Relaxed structures: R-3c Ga2O3(0001) on R-3m RbNdSe2(0001)

3 cells of Ga2O3(0001) on 4 of RbNdSe2(0001), with [1-100] along [1-210]; the film is strained by +0.6% and +0.6% in the plane and −0.4% along its normal. The learned potential PET-MAD placed the film on the substrate, for up to three pairs of terminations. DFT then relaxed up to 6 Å on each side of the interface, with the rest of the substrate held and the rest of the film rigid, and the same atoms of each slab alone.

The interface (48 Ga, 12 Nd, 72 O, 12 Rb and 24 Se atoms), relaxed in r2SCAN+rVV10:
168
Lattice="-8.6877 0 0 4.3439 -7.5238 0 0 0 56" pbc="T T F"
Rb -2.2 -3.78 7.179
Rb -4.372 -0.018 7.179
Se -4.349 -5.018 9.247
Se -0.003 -5.016 9.216
Se -6.521 -1.257 9.247
Se -2.175 -1.254 9.216
Nd -2.192 -6.28 10.892
Nd 2.187 -6.261 10.866
Nd -4.364 -2.518 10.892
Nd 0.015 -2.499 10.866
Se -2.172 -3.762 12.537
Se 2.172 -3.762 12.537
Se -4.344 0 12.537
Se 0 0 12.537
Rb -4.344 -5.016 14.888
Rb 0 -5.016 14.888
Rb -6.516 -1.254 14.888
Rb -2.172 -1.254 14.888
Se -2.172 -6.27 17.239
Se 2.172 -6.27 17.239
Se -4.344 -2.508 17.239
Se 0 -2.508 17.239
Nd -2.172 -3.762 18.85
Nd 2.172 -3.762 18.85
Nd -4.344 0 18.85
Nd 0 0 18.85
Se -4.344 -5.016 20.461
Se 0 -5.016 20.461
Se -6.516 -1.254 20.461
Se -2.172 -1.254 20.461
Rb -2.172 -6.27 22.812
Rb 2.172 -6.27 22.812
Rb -4.344 -2.508 22.812
Rb 0 -2.508 22.812
Se -6.513 -3.761 25.165
Se -2.17 -3.771 25.171
Se -8.669 -0.001 25.17
Se -4.355 -0.012 25.182
Nd -4.36 -5.02 26.791
Nd 0.02 -5.012 26.779
Nd -6.535 -1.28 26.814
Nd -2.147 -1.247 26.783
Se -2.202 -6.291 28.417
Se 2.194 -6.253 28.364
Se -4.342 -2.502 28.38
Se 0.005 -2.53 28.409
Rb 0.058 -7.46 30.414
Rb -2.206 -3.79 30.454
Ga -3.572 -6.841 32.729
Ga 0.813 -4.295 32.8
O 0.826 -6.072 33.012
O -5.125 -6.009 33.013
O -2.07 -5.889 32.978
O -3.495 -3.597 33.04
O -0.774 -3.497 33.02
O -6.385 -3.368 33.039
O -7.848 -1.072 33.017
O -5.135 -0.954 33.04
O -2.08 -0.881 33.027
Ga -3.587 -1.823 33.215
Ga -0.686 -6.8 33.913
Ga -5.014 -4.345 33.889
Ga -0.662 -1.806 33.88
Ga 2.238 -6.828 34.238
Ga -6.473 -1.795 34.249
Ga -2.12 -4.334 34.267
O -0.684 -5.28 35.249
O 2.341 -5.099 35.244
O -4.99 -2.736 35.215
O -2.035 -2.588 35.221
O 0.67 -2.575 35.245
O -3.658 -0.087 35.224
O -3.673 -5.088 35.259
O -0.68 -0.271 35.255
O -6.35 -0.07 35.26
Ga -3.573 -6.83 36.088
Ga 0.783 -4.316 36.089
Ga -3.562 -1.803 36.146
Ga -0.684 -6.821 36.672
Ga -5.009 -4.328 36.659
Ga -0.659 -1.804 36.655
O -4.884 -6.062 37.491
O -2.248 -6.064 37.494
O 0.771 -5.843 37.48
O -6.58 -3.558 37.477
O -0.54 -3.548 37.479
O -3.577 -3.333 37.491
O -2.239 -1.058 37.491
O -4.879 -1.035 37.494
O -7.912 -0.825 37.491
Ga 2.226 -6.825 38.3
Ga -2.118 -4.317 38.3
Ga -6.462 -1.809 38.3
Ga -3.566 -6.825 38.895
Ga 0.778 -4.317 38.895
Ga -3.566 -1.809 38.895
O 2.226 -5.304 39.712
O -3.435 -5.077 39.711
O -0.8 -5.078 39.711
O -2.118 -2.796 39.712
O -5.144 -2.57 39.711
O 0.908 -2.569 39.711
O -6.462 -0.288 39.712
O -3.436 -0.061 39.711
O -0.8 -0.062 39.711
Ga -0.67 -6.825 40.529
Ga -5.014 -4.317 40.529
Ga -0.67 -1.809 40.529
Ga 2.226 -6.825 41.124
Ga -2.118 -4.317 41.124
Ga -6.462 -1.809 41.124
O -1.987 -6.064 41.94
O 0.647 -6.065 41.94
O -5.014 -5.839 41.941
O -6.331 -3.557 41.94
O -3.697 -3.557 41.94
O -0.671 -3.331 41.941
O -8.041 -1.049 41.94
O -1.988 -1.048 41.94
O -5.014 -0.823 41.941
Ga -3.566 -6.825 42.757
Ga 0.778 -4.317 42.757
Ga -3.566 -1.809 42.757
Ga -0.67 -6.825 43.353
Ga -5.014 -4.317 43.353
Ga -0.67 -1.809 43.353
O -3.566 -5.304 44.17
O -0.54 -5.077 44.169
O 2.095 -5.078 44.169
O 0.778 -2.796 44.17
O -4.883 -2.569 44.169
O -2.248 -2.57 44.169
O -3.565 -0.288 44.17
O -6.592 -0.062 44.169
O -0.54 -0.061 44.169
Ga 2.225 -6.824 44.994
Ga -2.119 -4.316 44.994
Ga -6.462 -1.808 44.994
Ga -3.566 -6.825 45.56
Ga 0.778 -4.317 45.56
Ga -3.566 -1.809 45.56
O 0.882 -6.055 46.412
O -5.122 -6.047 46.412
O -2.113 -5.868 46.411
O -3.462 -3.547 46.412
O -0.778 -3.539 46.412
O -6.457 -3.36 46.411
O -7.806 -1.039 46.412
O -5.122 -1.031 46.412
O -2.113 -0.852 46.411
Ga -0.67 -6.825 47.405
Ga -5.014 -4.317 47.405
Ga -0.67 -1.809 47.405
Ga 2.225 -6.825 47.763
Ga -2.119 -4.317 47.763
Ga -6.463 -1.809 47.763
O -0.726 -5.256 48.639
O -3.628 -5.053 48.639
O 2.344 -5.148 48.637
O -5.07 -2.748 48.639
O -2 -2.64 48.637
O 0.715 -2.545 48.639
O -0.726 -0.24 48.639
O -6.344 -0.132 48.637
O -3.628 -0.037 48.639
Ga -3.566 -6.825 48.759
Ga 0.778 -4.317 48.759
Ga -3.566 -1.809 48.759

The strained slab of R-3c Ga2O3(0001) alone (48 Ga and 72 O atoms), relaxed in r2SCAN+rVV10:
120
Lattice="-8.6877 0 0 4.3439 -7.5238 0 0 0 30.24" pbc="T T F"
Ga -3.561 -6.838 7.237
Ga 0.783 -4.33 7.237
Ga -3.561 -1.822 7.237
O 0.844 -6.104 7.315
O -5.128 -6.004 7.315
O -2.056 -5.898 7.315
O -3.5 -3.596 7.315
O -0.783 -3.497 7.315
O -6.4 -3.39 7.315
O -7.843 -1.088 7.315
O -5.128 -0.989 7.315
O -2.056 -0.882 7.315
Ga -0.665 -6.838 8.186
Ga -5.009 -4.33 8.186
Ga -0.665 -1.822 8.186
Ga 2.231 -6.838 8.544
Ga -2.113 -4.33 8.544
Ga -6.457 -1.822 8.544
O -0.668 -5.285 9.537
O -3.663 -5.104 9.536
O 2.335 -5.108 9.537
O -5.011 -2.777 9.536
O -2.009 -2.6 9.537
O 0.68 -2.596 9.536
O -0.667 -0.27 9.537
O -6.353 -0.092 9.536
O -3.663 -0.088 9.536
Ga -3.561 -6.838 10.4
Ga 0.783 -4.33 10.4
Ga -3.561 -1.822 10.4
Ga -0.665 -6.838 10.95
Ga -5.009 -4.33 10.95
Ga -0.665 -1.822 10.95
O -4.878 -6.069 11.781
O -2.237 -6.081 11.78
O 0.776 -5.854 11.78
O -6.581 -3.574 11.781
O -0.534 -3.561 11.781
O -3.568 -3.346 11.78
O -4.878 -1.053 11.78
O -2.237 -1.066 11.781
O -7.912 -0.838 11.781
Ga 2.23 -6.837 12.591
Ga -2.113 -4.33 12.591
Ga -6.457 -1.822 12.591
Ga -3.561 -6.838 13.186
Ga 0.782 -4.33 13.186
Ga -3.562 -1.822 13.186
O 2.231 -5.316 14.003
O -3.431 -5.089 14.003
O -0.796 -5.09 14.002
O -2.113 -2.808 14.003
O -5.14 -2.582 14.002
O 0.913 -2.581 14.003
O -6.457 -0.3 14.003
O -3.431 -0.073 14.003
O -0.796 -0.074 14.002
Ga -0.666 -6.837 14.82
Ga -5.01 -4.329 14.82
Ga -0.666 -1.822 14.82
Ga 2.23 -6.837 15.415
Ga -2.114 -4.33 15.415
Ga -6.458 -1.822 15.415
O -1.983 -6.077 16.231
O 0.651 -6.078 16.232
O -5.01 -5.851 16.232
O -6.327 -3.569 16.231
O -3.692 -3.57 16.232
O -0.666 -3.343 16.232
O -8.036 -1.062 16.232
O -1.983 -1.061 16.231
O -5.01 -0.835 16.232
Ga -3.561 -6.837 17.049
Ga 0.782 -4.33 17.049
Ga -3.561 -1.822 17.049
Ga -0.666 -6.838 17.644
Ga -5.01 -4.33 17.644
Ga -0.666 -1.822 17.644
O -3.561 -5.316 18.461
O -0.535 -5.089 18.461
O 2.1 -5.09 18.46
O 0.782 -2.808 18.461
O -4.879 -2.581 18.461
O -2.244 -2.582 18.46
O -3.561 -0.3 18.461
O -6.588 -0.074 18.46
O -0.535 -0.073 18.461
Ga 2.229 -6.836 19.285
Ga -2.114 -4.329 19.285
Ga -6.458 -1.821 19.285
Ga -3.562 -6.838 19.851
Ga 0.782 -4.33 19.851
Ga -3.562 -1.822 19.851
O -5.117 -6.06 20.703
O 0.886 -6.067 20.703
O -2.109 -5.88 20.702
O -3.458 -3.559 20.703
O -0.774 -3.552 20.703
O -6.453 -3.372 20.702
O -7.802 -1.051 20.703
O -5.117 -1.044 20.703
O -2.109 -0.865 20.702
Ga -0.666 -6.837 21.696
Ga -5.01 -4.329 21.696
Ga -0.666 -1.821 21.696
Ga 2.229 -6.838 22.054
Ga -2.114 -4.33 22.054
Ga -6.458 -1.822 22.054
O -0.722 -5.269 22.93
O 2.348 -5.161 22.928
O -3.624 -5.065 22.93
O -5.066 -2.761 22.93
O -1.995 -2.653 22.928
O 0.72 -2.557 22.93
O -0.722 -0.253 22.93
O -6.339 -0.145 22.928
O -3.624 -0.049 22.93
Ga -3.562 -6.837 23.05
Ga 0.782 -4.33 23.05
Ga -3.562 -1.822 23.05
